Relaxed structures: Zn0.4375Cd0.5625Se/MgSe on InP(001)

Each layer is strained to the substrate's lattice, and an alloy is one quasirandom cell.

A superlattice of the two layers (Cd14Mg24Se48Zn10), relaxed in r2SCAN:
96
Lattice="8.3226 0 0 0 8.3226 0 0 0 35.8131" pbc="T T T"
Zn 0.025 0.023 0.64
Cd 4.13 0.018 0.651
Zn 0.022 4.137 0.665
Cd 4.126 4.138 0.703
Se 6.353 0.001 2.054
Se 1.964 0.097 2.15
Se 6.362 4.163 2.104
Se 1.945 4.054 2.202
Zn 2.004 2.051 3.642
Cd 6.291 2.06 3.686
Cd 2.021 6.258 3.667
Cd 6.31 6.266 3.684
Se 4.022 2.076 5.047
Se 0.12 1.96 5.216
Se 4.16 6.24 5.199
Se 0.008 6.358 5.364
Cd 4.105 0.048 6.749
Cd 0.034 4.113 6.727
Cd 4.095 4.107 6.741
Zn 0.036 0.042 6.76
Se 6.351 0.124 8.166
Se 1.952 0.002 8.301
Se 6.241 4.046 8.271
Se 2.049 4.163 8.406
Zn 2.016 2.055 9.687
Zn 6.315 2.056 9.678
Zn 2.004 6.27 9.697
Cd 6.312 6.275 9.684
Se 4.164 2.044 10.899
Se 4.043 6.263 11.031
Se 0.004 2.073 11.141
Se 0.116 6.248 11.27
Cd 4.107 4.106 12.529
Zn 0.036 0.04 12.576
Cd 4.11 0.043 12.591
Zn 0.035 4.12 12.562
Se 6.336 4.154 13.94
Se 6.349 0.007 13.969
Se 1.961 0.122 14.111
Se 1.971 4.027 14.086
Cd 2.043 6.228 15.546
Zn 2.036 2.08 15.595
Cd 6.275 2.09 15.577
Cd 6.287 6.233 15.551
Se 4.052 2.082 17.023
Se 0.101 2.088 17.114
Se 4.165 6.239 17.117
Se 0.002 6.238 17.211
Mg 0.018 0.025 18.623
Mg 4.142 0.022 18.562
Mg 0.019 4.14 18.631
Mg 4.142 4.138 18.565
Se 2.099 0.008 20.106
Se 6.224 0.022 20.064
Se 6.224 4.141 20.066
Se 2.101 4.156 20.109
Mg 6.237 6.244 21.545
Mg 2.091 2.081 21.599
Mg 6.237 2.081 21.584
Mg 2.09 6.244 21.584
Se 4.169 2.083 23.085
Se 8.321 2.083 23.072
Se 4.175 6.244 23.066
Se 8.314 6.244 23.053
Mg 0.002 4.168 24.56
Mg 4.169 4.168 24.564
Mg 0.002 8.32 24.558
Mg 4.169 8.32 24.562
Se 2.086 0.001 26.049
Se 6.246 0.002 26.053
Se 2.086 4.165 26.051
Se 6.246 4.164 26.055
Mg 2.094 2.082 27.545
Mg 6.24 2.082 27.545
Mg 2.094 6.245 27.544
Mg 6.239 6.245 27.544
Se 0.004 2.08 29.021
Se 0.004 6.246 29.015
Se 4.168 6.246 29.05
Se 4.169 2.081 29.055
Mg 0.001 4.167 30.499
Mg 4.172 4.166 30.549
Mg 0.001 8.32 30.507
Mg 4.172 8.321 30.556
Se 2.06 4.169 32.003
Se 6.275 4.175 32.023
Se 2.061 8.317 32.014
Se 6.274 8.31 32.034
Mg 2.034 2.086 33.484
Mg 6.299 2.086 33.499
Mg 2.037 6.238 33.508
Mg 6.305 6.237 33.548
Se 4.16 2.095 34.861
Se 4.152 6.224 34.907
Se 0.012 2.087 35.069
Se 0.033 6.235 35.118
